Relaxed point defects in YHoLi2Te4 (P3m1)

Each is one defect in a periodic cell, named by the atoms that it adds and removes. Nearby atoms may have rearranged, and its site needn't be the most stable one. Unless it was free, the lattice is the bulk crystal's, which may come from another functional.

Ho in place of one Te atom (Ho8Li14Te27Y7, charge +3), relaxed in r2SCAN+rVV10:
56
Lattice="8.7286 7.5592 0 -2.1822 11.3388 0 0 0 14.908" pbc="T T T"
Te -0.015 2.582 1.61
Te 6.528 6.374 1.638
Te 2.171 6.368 1.658
Te -0.025 10.144 1.656
Te 4.33 10.147 1.662
Te 2.152 13.915 1.651
Te 6.528 13.916 1.666
Li -0.023 5.066 3.034
Li 2.152 8.891 3.009
Li 6.568 8.898 3.037
Li -0.046 12.696 3.043
Li 6.506 16.458 3.047
Li 4.35 5.101 3.056
Li 4.347 12.673 3.07
Te 0.039 4.928 5.748
Te 2.207 8.746 5.702
Te 4.36 4.911 5.779
Te 6.585 8.753 5.755
Te -0.015 12.514 5.756
Te 4.448 12.499 5.793
Te 6.543 16.331 5.772
Ho 0.031 7.484 7.334
Ho 4.366 7.477 7.34
Ho 2.182 3.671 7.416
Ho 6.633 11.242 7.428
Ho 2.203 11.257 7.355
Ho 4.385 15.024 7.424
Ho 6.549 18.835 7.408
Te 2.155 6.179 9.297
Te 6.518 6.321 9.252
Te -0.023 10.022 9.288
Te 4.432 9.986 9.288
Te 2.158 13.714 9.26
Te 6.683 13.776 9.268
Li 2.208 8.752 10.122
Li 4.4 4.826 10.312
Li 4.521 12.6 10.311
Li 6.389 16.371 10.31
Ho -0.033 2.64 11.037
Li -0.02 7.183 11.108
Li 4.839 7.705 11.102
Li 1.763 11.54 11.128
Te -0.026 5.031 12.933
Te 2.159 8.872 12.938
Te 6.608 8.931 12.9
Te -0.099 12.719 12.882
Te 4.366 5.17 13.011
Te 4.279 12.625 13.013
Te 6.587 16.391 13.016
Y 2.204 3.867 14.734
Y 8.712 7.581 14.722
Y 6.482 11.421 14.75
Y 4.349 15.174 14.691
Y -0.019 7.625 14.768
Y 4.343 7.627 14.753
Y 2.159 11.396 14.751

Ho in place of one Te atom (Ho8Li14Te27Y7, charge +5), loosely relaxed in r2SCAN+rVV10:
56
Lattice="8.7286 7.5592 0 -2.1822 11.3388 0 0 0 14.908" pbc="T T T"
Te 6.636 6.469 1.659
Te -0.041 10.066 1.805
Te 4.32 10.138 1.753
Te 6.577 13.858 1.8
Te 2.19 6.099 1.857
Te 2.004 13.883 1.872
Li 2.205 8.704 2.768
Li 6.409 16.513 2.924
Li 4.89 5.022 2.96
Li 4.485 12.659 2.971
Li 5.442 8.271 3.353
Ho 2.122 3.766 3.914
Li -0.195 7.137 3.922
Li 1.698 11.445 3.851
Te 2.03 8.79 5.527
Te -0.07 4.921 5.607
Te 4.214 4.97 5.627
Te 4.202 12.488 5.619
Te -0.153 12.617 5.595
Te 6.488 16.257 5.604
Te 6.49 8.785 5.66
Ho 8.585 7.458 7.295
Ho 4.255 7.581 7.287
Ho 6.397 11.252 7.319
Ho 4.309 14.995 7.289
Ho -0.085 7.531 7.374
Ho 2.068 11.288 7.364
Ho 2.056 3.723 7.579
Te 6.405 6.224 9.05
Te -0.123 10.039 9.122
Te 4.233 10.024 9.147
Te 6.46 13.781 9.111
Te -0.151 2.431 9.167
Te 2.093 6.297 9.165
Te 2.106 13.789 9.171
Li 4.279 4.992 10.348
Li 6.39 16.335 10.328
Li 2.043 8.814 10.446
Li -0.121 12.535 10.422
Li 4.304 12.542 10.417
Li -0.11 4.978 10.471
Li 6.396 8.706 10.46
Te 4.565 5.161 13.026
Te 6.587 16.194 13.033
Te 2.153 8.772 13.145
Te -0.025 12.636 13.137
Te 4.186 12.672 13.132
Te -0.003 4.942 13.21
Te 6.661 8.93 13.184
Y 2.438 3.909 14.521
Y -2.12 11.105 14.575
Y 4.434 7.656 14.717
Y 6.332 11.496 14.705
Y 0.011 7.489 14.823
Y 2.075 11.27 14.797
Y 4.409 15.151 14.828

Ho in place of one Te atom (Ho8Li14Te27Y7, charge -1), relaxed in r2SCAN+rVV10:
56
Lattice="8.7286 7.5592 0 -2.1822 11.3388 0 0 0 14.908" pbc="T T T"
Y 0.014 7.783 0
Y 2.015 11.375 0.11
Y -2.051 11.421 0.205
Te 2.173 6.316 1.734
Te 6.534 6.355 1.834
Te 4.357 10.148 1.837
Te 6.522 13.939 1.795
Te 2.148 13.965 1.839
Te -0.014 2.656 1.866
Te 0.01 10.088 2.1
Li -0.019 5.208 3.008
Li 4.32 5.158 3.028
Li 6.536 8.904 3.032
Li 4.35 12.707 3.024
Li 2.248 8.807 3.058
Li -0.018 12.727 3.052
Li 6.484 16.41 3.088
Te 0.014 5.01 5.715
Te 4.383 5.031 5.731
Te 6.563 8.805 5.746
Te 0.012 12.557 5.746
Te 4.38 12.594 5.743
Te 2.181 8.815 5.778
Te 6.583 16.384 5.803
Ho 0.001 0.009 7.428
Ho 2.202 3.736 7.383
Ho 0.026 7.474 7.386
Ho 4.375 7.533 7.394
Ho 2.201 11.341 7.411
Ho 6.557 11.314 7.392
Ho 4.364 15.108 7.402
Te 2.188 6.252 9.249
Te 6.566 13.826 9.245
Te -0.027 2.534 9.262
Te 6.535 6.304 9.266
Te 4.384 10.074 9.252
Te 2.247 13.87 9.266
Te 0.031 10.073 9.361
Li 0.02 12.743 9.889
Li 2.284 8.736 10.39
Li 6.427 16.283 10.413
Li 0.006 5.048 10.508
Li 4.373 5.044 10.491
Li 6.541 8.821 10.531
Li 4.411 12.575 10.523
Ho -0.041 10.853 12.412
Te 2.221 8.949 13.109
Te 6.502 16.532 13.148
Te 4.308 5.096 13.187
Te 0.01 5.169 13.204
Te 6.684 8.853 13.236
Te 4.245 12.656 13.227
Y 2.15 3.716 14.801
Y 6.513 11.421 14.834
Y 4.369 7.664 14.867
Y 4.328 15.18 14.868

Ho in place of one Te atom (Ho8Li14Te27Y7, charge +2, atomic moments summing to 0.8 μB), loosely relaxed in r2SCAN+rVV10:
56
Lattice="8.7286 7.5592 0 -2.1822 11.3388 0 0 0 14.908" pbc="T T T"
Y 2.211 3.701 0.018
Y -2.166 11.34 0.084
Y 2.251 11.317 0.116
Te 2.23 6.238 1.738
Te 6.541 6.227 1.748
Te 6.572 13.814 1.704
Te 0.015 2.51 1.834
Te 0.03 9.977 1.814
Te 4.428 9.968 1.805
Te 2.229 13.848 1.832
Li 4.395 5.031 3.074
Li 0.013 5.063 3.053
Li 2.226 8.738 3.105
Li 6.593 8.719 3.079
Li 0.023 12.531 3.072
Li 4.445 12.529 3.074
Li 6.547 16.295 3.081
Te -0.031 5.039 5.751
Te 4.314 5.083 5.751
Te 2.131 8.867 5.803
Te 6.511 8.86 5.764
Te -0.001 12.603 5.756
Te 4.34 12.636 5.772
Te 6.525 16.424 5.783
Ho 2.151 3.784 7.385
Ho -0.045 7.542 7.394
Ho 4.326 7.599 7.398
Ho 8.702 7.635 7.394
Ho 2.18 11.405 7.434
Ho 6.528 11.363 7.413
Ho 4.296 15.168 7.389
Te 6.544 6.388 9.226
Te 6.446 13.893 9.227
Te 0.031 2.56 9.331
Te 2.141 6.252 9.313
Te -0.038 10.11 9.336
Te 4.34 10.116 9.268
Te 2.088 13.9 9.342
Li 2.241 8.754 10.34
Li -0.218 5.144 10.408
Li 4.511 5.154 10.388
Li 6.538 8.904 10.444
Li 6.416 16.342 10.351
Li 4.298 12.635 10.461
Li 2.158 3.598 11.254
Ho 0.035 10.865 12.263
Te 0.112 4.9 13.106
Te 4.309 4.908 13.097
Te 6.653 8.709 13.135
Te 2.152 8.902 13.084
Te 6.668 16.433 13.092
Te 4.304 12.533 13.173
Y 0.059 7.464 14.824
Y 4.4 7.519 14.766
Y 6.558 11.264 14.767
Y 4.381 15.07 14.79

Ho in place of one Te atom (Ho8Li14Te27Y7, charge +4, atomic moments summing to 0.5 μB), relaxed in r2SCAN+rVV10:
56
Lattice="8.7286 7.5592 0 -2.1822 11.3388 0 0 0 14.908" pbc="T T T"
Te -0.017 2.586 1.622
Te 6.516 6.376 1.637
Te 2.153 6.377 1.677
Te 4.335 10.136 1.683
Te -0.02 10.166 1.675
Te 2.161 13.913 1.653
Te 6.53 13.931 1.669
Li -0.041 5.066 3.045
Li 4.347 5.1 3.003
Li 2.149 8.897 3.014
Li 6.577 8.89 3.043
Li 4.352 12.685 3.019
Li 6.497 16.468 3.006
Li -0.046 12.718 3.057
Te 4.445 4.96 5.713
Te 2.209 8.736 5.697
Te 4.359 12.529 5.731
Te 6.555 16.221 5.709
Te 0.044 4.887 5.763
Te 6.618 8.768 5.765
Te -0.042 12.533 5.777
Ho 2.321 3.751 7.319
Ho 0.059 7.447 7.333
Ho 4.389 7.51 7.333
Ho 6.498 11.314 7.328
Ho 6.551 18.673 7.302
Ho 2.164 11.242 7.352
Ho 4.385 15.019 7.434
Te 6.537 6.32 9.233
Te 2.137 13.717 9.247
Te 2.181 6.171 9.284
Te -0.034 10.013 9.276
Te 4.436 10.006 9.27
Te 6.679 13.747 9.254
Li 2.215 8.752 10.113
Li 4.419 4.818 10.328
Li 4.504 12.61 10.321
Li 6.385 16.351 10.323
Li -0.009 7.165 11.101
Li 4.838 7.702 11.101
Li 1.749 11.532 11.13
Ho -0.03 2.637 11.296
Te 2.157 8.876 12.935
Te 6.585 8.925 12.934
Te -0.079 12.713 12.922
Te -0.028 5.063 12.976
Te 4.353 5.171 13.018
Te 4.286 12.618 13.018
Te 6.589 16.407 13.02
Y 4.349 15.177 14.68
Y 2.214 3.878 14.778
Y 4.315 7.617 14.768
Y 8.706 7.573 14.76
Y -0.023 7.662 14.787
Y 2.184 11.388 14.768
Y 6.47 11.434 14.791

Ho in place of one Li atom (Ho8Li13Te28Y7, charge +2), relaxed in r2SCAN+rVV10:
56
Lattice="8.7286 7.5592 0 -2.1822 11.3388 0 0 0 14.908" pbc="T T T"
Y 2.187 3.874 0.044
Y 8.65 7.511 0.044
Y 2.269 11.288 0.047
Te 0.001 2.525 1.834
Te 2.183 6.345 1.85
Te 6.508 6.276 1.85
Te -0.001 10.074 1.831
Te 2.187 13.86 1.833
Te 6.55 13.862 1.8
Te 4.407 10.059 1.855
Li 4.337 5.023 3.023
Li -0.01 5.052 2.987
Li 6.583 8.802 3.022
Li 2.184 8.854 3.022
Li 0.005 12.598 3.005
Li 4.385 12.609 2.983
Li 6.546 16.364 2.985
Te -0.038 4.985 5.7
Te 4.404 5.055 5.725
Te 2.17 8.778 5.722
Te 6.512 8.845 5.723
Te -0.001 12.596 5.72
Te 4.333 12.653 5.695
Te 6.603 16.367 5.696
Ho 2.201 3.824 7.267
Ho 0.013 7.464 7.329
Ho 8.679 7.548 7.264
Ho 2.209 11.3 7.269
Ho 6.45 11.37 7.332
Ho 4.433 15.176 7.333
Ho 4.36 7.562 7.383
Te -0.047 2.539 9.201
Te 2.175 6.272 9.205
Te 6.565 6.317 9.203
Te -0.013 10.033 9.211
Te 4.33 10.099 9.213
Te 2.212 13.878 9.216
Te 6.54 13.863 9.205
Li -0.016 5.141 10.517
Li 4.387 5.148 10.508
Li 2.248 8.745 10.508
Li 6.436 8.789 10.511
Li 4.45 12.562 10.521
Li 6.459 16.323 10.519
Ho -0.014 12.598 10.552
Te 0.03 5.025 13.187
Te 4.347 5.024 13.185
Te 2.187 8.842 13.186
Te 6.579 8.806 13.185
Te 4.352 12.577 13.192
Te 6.546 16.398 13.188
Te 0.01 12.596 13.39
Y -0.003 7.569 14.846
Y 4.37 7.559 14.84
Y 4.359 15.104 14.847
Y 6.566 11.338 14.852

Y in place of one Te atom (Ho7Li14Te27Y8, charge +1), loosely relaxed in r2SCAN+rVV10:
56
Lattice="8.7286 7.5592 0 -2.1822 11.3388 0 0 0 14.908" pbc="T T T"
Y 6.619 11.31 0.008
Te 6.484 6.406 1.833
Te 2.149 13.769 1.833
Te 6.66 13.874 1.83
Te 2.12 6.256 1.872
Te -0.038 10.14 1.864
Te 4.385 10.063 1.874
Li 2.145 8.817 2.737
Li 4.376 4.876 2.911
Li 4.537 12.692 2.924
Li 6.386 16.464 2.907
Li -0.023 7.135 3.731
Li 4.688 7.769 3.735
Li 1.9 11.542 3.743
Y 0.013 2.456 3.786
Te 0.004 4.978 5.512
Te 2.156 8.814 5.485
Te 6.562 8.854 5.51
Te 0.007 12.642 5.515
Te 4.407 5.109 5.583
Te 4.32 12.592 5.593
Te 6.593 16.344 5.575
Ho -2.179 11.333 7.248
Ho 2.237 3.81 7.314
Ho 0.019 7.581 7.329
Ho 4.419 7.569 7.31
Ho 2.147 11.332 7.311
Ho 6.479 11.355 7.314
Ho 4.381 15.124 7.275
Te 0.002 2.517 9.056
Te 2.201 6.301 9.111
Te 6.569 6.284 9.135
Te -0.018 10.044 9.122
Te 4.344 10.077 9.123
Te 2.177 13.843 9.112
Te 6.563 13.842 9.113
Li 0.027 5.024 10.427
Li 2.166 8.827 10.394
Li 6.571 8.83 10.416
Li -0.024 12.594 10.406
Li 4.391 5.05 10.461
Li 4.374 12.612 10.467
Li 6.544 16.382 10.457
Te 2.184 8.827 13.131
Te 0.005 5.018 13.195
Te 4.316 4.982 13.231
Te 6.541 8.835 13.187
Te -0.028 12.602 13.167
Te 4.436 12.588 13.235
Te 6.512 16.433 13.218
Y -0.003 7.597 14.795
Y 4.325 7.555 14.807
Y 2.185 11.334 14.801
Y 2.128 3.723 14.902
Y 8.709 7.615 14.879
Y 4.363 15.121 14.885

Y in place of one Te atom (Ho7Li14Te27Y8, charge +3), relaxed in r2SCAN+rVV10:
56
Lattice="8.7286 7.5592 0 -2.1822 11.3388 0 0 0 14.908" pbc="T T T"
Te 6.501 6.384 1.833
Te 2.124 13.763 1.836
Te 6.664 13.828 1.834
Te 2.134 6.223 1.87
Te 4.4 10.044 1.87
Te -0.043 10.093 1.869
Li 2.167 8.793 2.675
Li 4.389 4.876 2.866
Li 4.501 12.667 2.863
Li 6.378 16.415 2.87
Y 0 2.564 3.612
Li -0.046 7.176 3.69
Li 4.727 7.731 3.695
Li 1.841 11.553 3.694
Te -0.001 4.996 5.495
Te 2.185 8.834 5.503
Te 6.612 8.879 5.478
Te -0.06 12.663 5.476
Te 4.386 5.13 5.575
Te 4.299 12.587 5.569
Te 6.608 16.352 5.574
Ho 4.37 15.135 7.225
Ho 2.229 3.827 7.28
Ho -0.001 7.591 7.311
Ho 4.359 7.58 7.305
Ho 2.193 11.355 7.301
Ho 6.504 11.382 7.286
Ho 6.547 18.875 7.271
Te 0.004 2.544 9.03
Te 2.188 6.325 9.08
Te 6.55 6.333 9.067
Te -0.002 10.104 9.081
Te 4.357 10.108 9.087
Te 2.178 13.879 9.075
Te 6.55 13.875 9.082
Li 2.178 8.851 10.447
Li -0.01 5.026 10.473
Li 4.371 5.062 10.495
Li 6.598 8.856 10.473
Li 4.374 12.638 10.508
Li -0.019 12.664 10.469
Li 6.533 16.415 10.49
Te 2.181 8.798 13.138
Te 0.011 4.99 13.178
Te 4.333 4.966 13.215
Te 6.547 8.809 13.184
Te -0.031 12.562 13.175
Te 4.428 12.56 13.231
Te 6.516 16.4 13.209
Y 0 7.548 14.792
Y 4.342 7.527 14.803
Y 2.182 11.312 14.809
Y 2.148 3.713 14.866
Y 8.709 7.576 14.869
Y 6.613 11.289 14.888
Y 4.364 15.087 14.879

Y in place of one Te atom (Ho7Li14Te27Y8, charge +5), loosely relaxed in r2SCAN+rVV10:
56
Lattice="8.7286 7.5592 0 -2.1822 11.3388 0 0 0 14.908" pbc="T T T"
Te 0.029 2.559 1.667
Te 6.555 6.344 1.668
Te 2.186 6.362 1.725
Te 0.042 10.148 1.712
Te 4.395 10.096 1.734
Te 2.225 13.879 1.683
Te 6.589 13.917 1.681
Li 4.391 5.061 2.949
Li 2.196 8.877 3.037
Li 4.429 12.665 2.966
Li 6.549 16.444 2.961
Li -0.012 5.045 3.075
Li 6.631 8.845 3.068
Li 0.014 12.695 3.074
Te 4.516 5.104 5.641
Te 4.146 12.644 5.649
Te 6.524 16.114 5.642
Te 2.156 8.766 5.711
Te -0.014 4.873 5.802
Te 6.603 8.837 5.795
Te -0.142 12.593 5.8
Ho 2.419 3.876 7.178
Ho 6.265 11.441 7.19
Ho 6.499 18.552 7.184
Ho 0.033 7.443 7.336
Ho 2.057 11.271 7.348
Ho 4.368 7.6 7.351
Ho 4.333 15.076 7.438
Te 6.522 6.374 9.23
Te 6.612 13.742 9.226
Te 2.038 13.771 9.234
Te 2.164 6.174 9.273
Te -0.112 10.05 9.264
Te 4.37 10.083 9.253
Li 2.148 8.774 10.109
Li 4.428 4.844 10.359
Li 4.43 12.675 10.353
Li 6.331 16.352 10.364
Li -0.048 7.028 11.063
Li 1.682 11.529 11.081
Li 4.699 7.722 11.188
Y 0.058 2.581 11.536
Te 2.22 8.849 12.943
Te 0.027 5.048 13.037
Te 4.384 5.147 13.049
Te 6.613 8.881 12.981
Te 4.351 12.585 13.047
Te 0.011 12.669 13.023
Te 6.644 16.393 13.044
Y 4.399 15.15 14.692
Y 4.345 7.581 14.818
Y 0.031 7.665 14.815
Y -2.163 11.315 14.826
Y 2.27 11.346 14.809
Y 6.512 11.407 14.846
Y 2.276 3.859 14.86

Y in place of one Te atom (Ho7Li14Te27Y8, charge -1, atomic moments summing to 1.2 μB), loosely relaxed in r2SCAN+rVV10:
56
Lattice="8.7286 7.5592 0 -2.1822 11.3388 0 0 0 14.908" pbc="T T T"
Y 0.046 0.093 0.145
Y 2.104 11.424 0.127
Te 2.172 6.311 1.765
Te 4.364 10.123 1.845
Te 6.518 13.924 1.815
Te -0.019 2.65 1.867
Te 6.52 6.346 1.857
Te 2.151 13.973 1.857
Te -0.005 10.087 1.989
Li -0.021 5.192 3.016
Li 4.322 5.151 3.037
Li 6.546 8.891 3.026
Li -0.02 12.706 3.045
Li 4.343 12.686 3.013
Li 2.214 8.822 3.052
Li 6.495 16.415 3.059
Te 0.015 5.023 5.725
Te 4.382 5.042 5.737
Te 6.551 8.81 5.737
Te 4.388 12.6 5.729
Te 2.182 8.827 5.781
Te 0.025 12.568 5.759
Te 6.589 16.389 5.773
Ho 2.203 3.76 7.386
Ho 0.015 7.499 7.395
Ho 4.373 7.545 7.399
Ho 8.719 7.572 7.408
Ho 6.556 11.325 7.387
Ho 2.232 11.355 7.411
Ho 4.385 15.122 7.383
Te -0.025 2.538 9.238
Te 2.252 13.887 9.236
Te 2.187 6.274 9.258
Te 6.543 6.302 9.259
Te 0.003 10.094 9.318
Te 4.386 10.079 9.26
Te 6.558 13.833 9.251
Li 0.03 12.776 9.982
Li 2.28 8.759 10.425
Li 6.454 16.309 10.432
Li 0.011 5.039 10.495
Li 4.374 5.047 10.49
Li 6.555 8.818 10.514
Li 4.395 12.584 10.527
Y -0.02 10.828 12.4
Te 0.002 5.112 13.186
Te 4.314 5.089 13.184
Te 2.209 8.926 13.171
Te 6.626 8.863 13.21
Te 4.275 12.67 13.227
Te 6.504 16.482 13.181
Y 2.156 3.74 14.817
Y 6.505 11.403 14.849
Y 4.378 7.631 14.883
Y -0.004 7.662 14.895
Y 4.339 15.199 14.885

Y in place of one Te atom (Ho7Li14Te27Y8, charge +4, atomic moments summing to 0.4 μB), relaxed in r2SCAN+rVV10:
56
Lattice="8.7286 7.5592 0 -2.1822 11.3388 0 0 0 14.908" pbc="T T T"
Te 6.515 6.385 1.815
Te 4.399 10.064 1.849
Te 2.1 13.769 1.823
Te 6.658 13.805 1.821
Te 2.158 6.219 1.854
Te -0.057 10.084 1.854
Li 2.171 8.793 2.674
Li 4.401 4.873 2.884
Li 4.484 12.678 2.879
Li 6.374 16.403 2.886
Li -0.039 7.158 3.692
Li 4.746 7.741 3.695
Li 1.823 11.552 3.7
Y 0.006 2.564 3.844
Te -0.003 5.018 5.534
Te 2.184 8.836 5.5
Te 6.599 8.875 5.51
Te -0.04 12.659 5.513
Te 4.374 5.128 5.583
Te 4.309 12.578 5.577
Te 6.612 16.367 5.581
Ho 4.37 15.136 7.217
Ho 2.237 3.834 7.321
Ho -0.002 7.621 7.328
Ho 4.336 7.568 7.32
Ho 2.216 11.345 7.32
Ho 6.496 11.391 7.327
Ho 6.546 18.869 7.31
Te 0.003 2.546 9.05
Te 2.174 6.333 9.102
Te 6.539 6.332 9.068
Te 0.005 10.118 9.101
Te 4.363 10.095 9.111
Te 2.185 13.875 9.079
Te 6.553 13.888 9.088
Li 4.37 5.056 10.442
Li 2.176 8.853 10.449
Li 6.525 16.42 10.441
Li -0.022 5.023 10.478
Li 6.606 8.846 10.476
Li 4.378 12.642 10.456
Li -0.019 12.676 10.478
Te 2.18 8.795 13.133
Te 6.527 16.286 13.147
Te 0.013 4.951 13.196
Te 4.422 5.02 13.151
Te 6.583 8.828 13.196
Te -0.063 12.585 13.196
Te 4.331 12.596 13.169
Y 2.29 3.8 14.767
Y 0.029 7.512 14.792
Y 4.361 7.566 14.796
Y 2.139 11.3 14.808
Y 6.468 11.37 14.784
Y 6.526 18.745 14.762
Y 4.362 15.084 14.894

Y in place of one Li atom (Ho7Li13Te28Y8, charge +2), relaxed in r2SCAN+rVV10:
56
Lattice="8.7286 7.5592 0 -2.1822 11.3388 0 0 0 14.908" pbc="T T T"
Y 2.188 3.879 0.054
Y 8.647 7.508 0.053
Y 2.275 11.285 0.057
Te -0.002 2.526 1.837
Te -0.001 10.071 1.835
Te 2.191 13.861 1.837
Te 6.55 13.862 1.794
Te 6.505 6.273 1.851
Te 2.182 6.351 1.852
Te 4.412 10.057 1.857
Li 4.334 5.023 3.025
Li -0.011 5.055 2.986
Li 6.585 8.798 3.023
Li 2.186 8.857 3.024
Li 0.005 12.598 3.004
Li 4.39 12.609 2.981
Li 6.544 16.36 2.983
Te -0.039 4.984 5.695
Te 4.404 5.057 5.724
Te 2.171 8.777 5.721
Te 6.51 8.845 5.721
Te -0.001 12.596 5.718
Te 4.332 12.653 5.691
Te 6.604 16.368 5.692
Ho 2.2 3.824 7.264
Ho 0.013 7.463 7.324
Ho 8.678 7.549 7.261
Ho 2.209 11.3 7.266
Ho 6.448 11.371 7.328
Ho 4.433 15.177 7.328
Ho 4.36 7.563 7.384
Te -0.055 2.544 9.191
Te 2.174 6.271 9.205
Te 6.566 6.318 9.202
Te -0.012 10.026 9.2
Te 4.328 10.1 9.213
Te 2.218 13.882 9.205
Te 6.54 13.863 9.203
Li -0.019 5.142 10.516
Li 4.389 5.148 10.507
Li 2.246 8.743 10.507
Li 6.435 8.791 10.509
Li 4.45 12.564 10.52
Li 6.46 16.322 10.517
Y -0.016 12.599 10.57
Te 0.033 5.023 13.187
Te 4.346 5.023 13.185
Te 2.188 8.844 13.186
Te 6.583 8.804 13.185
Te 4.351 12.576 13.192
Te 6.547 16.401 13.188
Te 0.012 12.595 13.42
Y -0.002 7.57 14.844
Y 4.371 7.559 14.84
Y 6.567 11.337 14.85
Y 4.359 15.103 14.845
